Relaxed structures from a DFT study of one Cr atom on free-standing pristine monolayer h-BN, at 6% biaxial tension

They can include metastable forms and reference structures, such as a clean host or a free molecule. Learned potentials proposed many of the starting structures, and made any amorphous part.

A slab (B36CrN36, net moment 4 μB), relaxed in r2SCAN+rVV10:
73
Lattice="15.8962 0 0 -7.9481 13.7665 0 0 0 14" pbc="T T F"
N 1.325 0.79 5.777
N 3.974 0.786 5.78
N 6.622 0.786 5.78
N 9.271 0.786 5.78
N 11.919 0.786 5.78
N 14.568 0.79 5.777
B -0.002 1.555 5.779
B 2.651 1.554 5.78
B 5.299 1.551 5.781
B 7.947 1.551 5.781
B 10.594 1.551 5.781
B 13.242 1.554 5.78
N -0.002 3.081 5.778
N 2.649 3.081 5.779
N 5.298 3.08 5.78
N 7.947 3.08 5.78
N 10.595 3.08 5.78
N 13.244 3.081 5.779
B -1.327 3.846 5.78
B 1.324 3.846 5.78
B 3.974 3.845 5.78
B 6.622 3.844 5.781
B 9.271 3.844 5.781
B 11.919 3.845 5.78
N -1.326 5.375 5.78
N 1.323 5.375 5.78
N 3.973 5.374 5.78
N 6.622 5.374 5.78
N 9.271 5.374 5.78
N 11.92 5.374 5.78
B -2.651 6.139 5.78
B -0.002 6.139 5.78
B 2.648 6.139 5.78
B 5.297 6.138 5.78
B 7.947 6.137 5.781
B 10.596 6.138 5.78
N -2.651 7.669 5.78
N -0.002 7.669 5.78
N 2.648 7.669 5.78
N 5.297 7.667 5.78
N 7.947 7.667 5.78
N 10.596 7.667 5.779
B -3.975 8.432 5.78
B -1.326 8.434 5.78
B 1.323 8.434 5.78
B 3.972 8.432 5.78
B 6.621 8.429 5.78
B 9.273 8.429 5.78
N -3.975 9.963 5.778
N -1.326 9.963 5.78
N 1.323 9.963 5.78
N 3.972 9.963 5.778
N 6.619 9.959 5.777
N 9.274 9.959 5.777
B -5.296 10.726 5.778
B -2.649 10.728 5.78
B -0.002 10.728 5.78
B 2.646 10.728 5.78
B 5.293 10.726 5.778
B 7.946 10.713 5.785
N -5.296 12.257 5.777
N -2.649 12.258 5.779
N -0.002 12.258 5.78
N 2.646 12.258 5.78
N 5.292 12.257 5.777
N 7.946 12.257 5.78
B -6.612 13.03 5.788
B -3.971 13.024 5.78
B -1.325 13.023 5.78
B 1.322 13.023 5.78
B 3.967 13.024 5.78
B 6.608 13.03 5.786
Cr 7.969 12.286 8.223

A slab (B36CrN36, net moment 4 μB), relaxed in r2SCAN+rVV10:
73
Lattice="15.8962 0 0 -7.9481 13.7665 0 0 0 14" pbc="T T F"
N 1.307 0.774 5.779
N 3.96 0.775 5.777
N 6.607 0.775 5.78
N 9.254 0.775 5.781
N 11.902 0.775 5.78
N 14.548 0.774 5.777
B -0.031 1.547 5.788
B 2.644 1.547 5.784
B 5.285 1.541 5.78
B 7.931 1.54 5.781
B 10.578 1.54 5.781
B 13.223 1.541 5.78
N -0.021 3.074 5.777
N 2.633 3.073 5.777
N 5.282 3.07 5.78
N 7.93 3.07 5.781
N 10.578 3.07 5.781
N 13.227 3.07 5.781
B -1.347 3.838 5.78
B 1.306 3.839 5.778
B 3.959 3.838 5.78
B 6.607 3.835 5.781
B 9.254 3.835 5.781
B 11.902 3.835 5.782
N -1.344 5.365 5.78
N 1.306 5.365 5.779
N 3.957 5.365 5.78
N 6.606 5.364 5.781
N 9.254 5.364 5.781
N 11.903 5.364 5.781
B -2.669 6.129 5.781
B -0.019 6.13 5.78
B 2.632 6.13 5.78
B 5.282 6.129 5.781
B 7.93 6.128 5.781
B 10.579 6.128 5.781
N -2.668 7.658 5.781
N -0.019 7.658 5.78
N 2.631 7.658 5.78
N 5.281 7.658 5.78
N 7.93 7.657 5.781
N 10.579 7.657 5.781
B -3.992 8.422 5.781
B -1.343 8.423 5.781
B 1.306 8.423 5.781
B 3.956 8.423 5.781
B 6.605 8.422 5.781
B 9.254 8.421 5.781
N -3.992 9.951 5.78
N -1.343 9.952 5.78
N 1.306 9.953 5.78
N 3.956 9.952 5.78
N 6.605 9.951 5.78
N 9.254 9.951 5.78
B -5.316 10.712 5.78
B -2.667 10.716 5.78
B -0.018 10.717 5.781
B 2.631 10.717 5.781
B 5.28 10.716 5.78
B 7.928 10.712 5.78
N -5.315 12.243 5.777
N -2.667 12.247 5.779
N -0.018 12.247 5.78
N 2.631 12.247 5.78
N 5.28 12.246 5.778
N 7.928 12.243 5.777
B -6.641 12.997 5.784
B -3.989 13.01 5.779
B -1.342 13.012 5.78
B 1.306 13.012 5.781
B 3.954 13.012 5.78
B 6.601 13.009 5.778
Cr 1.228 0.813 8.223

A slab (B36CrN36, net moment 4 μB), relaxed in r2SCAN+rVV10:
73
Lattice="15.8962 0 0 -7.9481 13.7665 0 0 0 14" pbc="T T F"
N 1.323 0.764 5.782
N 3.978 0.764 5.779
N 6.624 0.765 5.784
N 9.271 0.765 5.785
N 11.919 0.765 5.785
N 14.565 0.764 5.781
B -0.015 1.537 5.79
B 2.661 1.537 5.79
B 5.302 1.531 5.784
B 7.948 1.53 5.786
B 10.595 1.53 5.787
B 13.24 1.531 5.785
N -0.004 3.063 5.781
N 2.65 3.064 5.779
N 5.299 3.06 5.785
N 7.947 3.059 5.787
N 10.595 3.059 5.788
N 13.244 3.06 5.787
B -1.33 3.828 5.786
B 1.323 3.829 5.782
B 3.976 3.828 5.784
B 6.624 3.825 5.787
B 9.271 3.824 5.788
B 11.919 3.825 5.789
N -1.328 5.355 5.787
N 1.323 5.354 5.782
N 3.974 5.355 5.784
N 6.623 5.354 5.787
N 9.271 5.353 5.789
N 11.92 5.354 5.789
B -2.652 6.119 5.788
B -0.003 6.12 5.785
B 2.649 6.12 5.784
B 5.298 6.119 5.786
B 7.947 6.118 5.789
B 10.595 6.118 5.789
N -2.651 7.648 5.787
N -0.002 7.648 5.785
N 2.648 7.648 5.784
N 5.297 7.648 5.786
N 7.947 7.647 5.787
N 10.596 7.647 5.787
B -3.976 8.411 5.787
B -1.327 8.413 5.786
B 1.323 8.413 5.785
B 3.973 8.412 5.785
B 6.622 8.411 5.787
B 9.271 8.411 5.787
N -3.975 9.941 5.785
N -1.326 9.942 5.785
N 1.323 9.942 5.784
N 3.972 9.942 5.784
N 6.621 9.94 5.784
N 9.271 9.94 5.785
B -5.299 10.702 5.784
B -2.65 10.706 5.785
B -0.002 10.707 5.785
B 2.648 10.707 5.784
B 5.296 10.706 5.784
B 7.945 10.702 5.784
N -5.298 12.233 5.78
N -2.65 12.236 5.782
N -0.001 12.237 5.784
N 2.648 12.237 5.784
N 5.296 12.236 5.782
N 7.944 12.232 5.78
B -6.625 12.986 5.788
B -3.972 12.999 5.781
B -1.325 13.002 5.784
B 1.323 13.002 5.785
B 3.971 13.002 5.784
B 6.618 12.999 5.782
Cr 1.344 0.791 8.22

A slab (B36CrN36, net moment 4 μB), relaxed in r2SCAN+rVV10:
73
Lattice="15.8962 0 0 -7.9481 13.7665 0 0 0 14" pbc="T T F"
N 1.322 0.765 5.786
N 3.972 0.768 5.782
N 6.619 0.768 5.784
N 9.266 0.768 5.784
N 11.913 0.768 5.784
N 14.558 0.766 5.781
B -0.019 1.54 5.804
B 2.657 1.538 5.786
B 5.297 1.534 5.784
B 7.943 1.533 5.785
B 10.59 1.533 5.785
B 13.235 1.534 5.784
N -0.008 3.069 5.781
N 2.645 3.065 5.781
N 5.294 3.063 5.784
N 7.942 3.062 5.784
N 10.591 3.062 5.784
N 13.239 3.063 5.785
B -1.335 3.832 5.784
B 1.318 3.832 5.782
B 3.971 3.83 5.784
B 6.619 3.828 5.785
B 9.267 3.827 5.785
B 11.914 3.828 5.785
N -1.332 5.359 5.784
N 1.319 5.358 5.782
N 3.969 5.358 5.784
N 6.618 5.357 5.784
N 9.267 5.357 5.784
N 11.915 5.357 5.784
B -2.657 6.122 5.785
B -0.007 6.123 5.784
B 2.644 6.123 5.784
B 5.294 6.122 5.784
B 7.942 6.121 5.785
B 10.591 6.121 5.785
N -2.656 7.651 5.784
N -0.006 7.651 5.784
N 2.643 7.651 5.784
N 5.293 7.651 5.784
N 7.942 7.65 5.784
N 10.591 7.65 5.784
B -3.98 8.415 5.785
B -1.331 8.416 5.784
B 1.318 8.416 5.784
B 3.968 8.416 5.784
B 6.617 8.414 5.784
B 9.267 8.414 5.785
N -3.98 9.944 5.784
N -1.331 9.945 5.784
N 1.318 9.945 5.784
N 3.968 9.945 5.784
N 6.617 9.944 5.784
N 9.267 9.944 5.784
B -5.304 10.705 5.784
B -2.655 10.709 5.784
B -0.006 10.71 5.784
B 2.643 10.71 5.784
B 5.292 10.709 5.784
B 7.941 10.706 5.784
N -5.303 12.236 5.782
N -2.655 12.239 5.784
N -0.006 12.24 5.784
N 2.643 12.24 5.784
N 5.291 12.239 5.782
N 7.941 12.236 5.781
B -6.628 12.99 5.786
B -3.977 13.003 5.784
B -1.33 13.005 5.784
B 1.318 13.005 5.785
B 3.966 13.005 5.784
B 6.613 13.002 5.782
Cr 1.015 0.945 8.219

A slab (B36CrN36), relaxed in r2SCAN+rVV10:
73
Lattice="15.8962 0 0 -7.9481 13.7665 0 0 0 14" pbc="T T F"
N 9.225 0.784 6.436
N 11.85 0.834 6.427
N 14.428 0.977 6.444
B 7.895 1.536 6.444
B 10.531 1.569 6.427
B 13.125 1.679 6.422
B -0.09 1.792 6.429
N 7.898 3.056 6.44
N 10.543 3.086 6.421
N -0.076 3.25 6.384
N 13.171 3.167 6.403
B 6.577 3.814 6.447
B 9.224 3.826 6.427
B -1.387 3.948 6.391
B 1.298 3.927 6.419
B 11.862 3.877 6.409
N 6.592 5.338 6.441
N 9.246 5.334 6.421
N -1.345 5.43 6.403
N 1.321 5.429 6.422
N 3.959 5.381 6.442
N 11.902 5.368 6.406
B -2.658 6.141 6.404
B 5.286 6.121 6.443
B 7.925 6.088 6.432
B 10.589 6.087 6.407
B 0.001 6.177 6.414
B 2.655 6.167 6.436
N -2.616 7.632 6.404
N 7.949 7.591 6.44
N 10.634 7.57 6.397
N 0.023 7.684 6.422
N 2.667 7.69 6.443
B -3.925 8.337 6.398
B 9.32 8.292 6.422
B -1.295 8.419 6.416
B 1.35 8.449 6.435
N -3.878 9.826 6.411
N -1.281 9.937 6.424
N 1.353 9.971 6.439
B -2.595 10.665 6.432
B 0.028 10.722 6.433
N 0.005 12.246 6.438
N 2.629 12.274 6.441
B -1.319 12.998 6.447
B 1.302 13.027 6.438
B 3.915 13.061 6.438
N 3.906 0.737 6.531
N 6.58 0.759 6.459
B 5.232 1.514 6.481
B 2.559 1.6 6.528
N 2.613 3.131 6.453
N 5.248 3.055 6.461
B 3.944 3.854 6.451
N 5.297 7.646 6.452
B 3.997 8.44 6.458
B 6.628 8.378 6.47
N 9.376 9.748 6.488
N 4.007 9.981 6.474
B -5.172 10.509 6.508
B 2.67 10.743 6.451
B 5.34 10.731 6.522
N -2.604 12.206 6.455
N 5.249 12.321 6.484
B -3.926 12.931 6.549
N 1.161 1.079 6.596
N 6.652 9.892 6.557
B 6.391 13.261 6.605
N -5.089 11.989 6.679
B 8.064 10.452 6.778
B -6.324 12.349 7.261
N 8.349 11.702 7.388
Cr -7.759 13.568 7.616
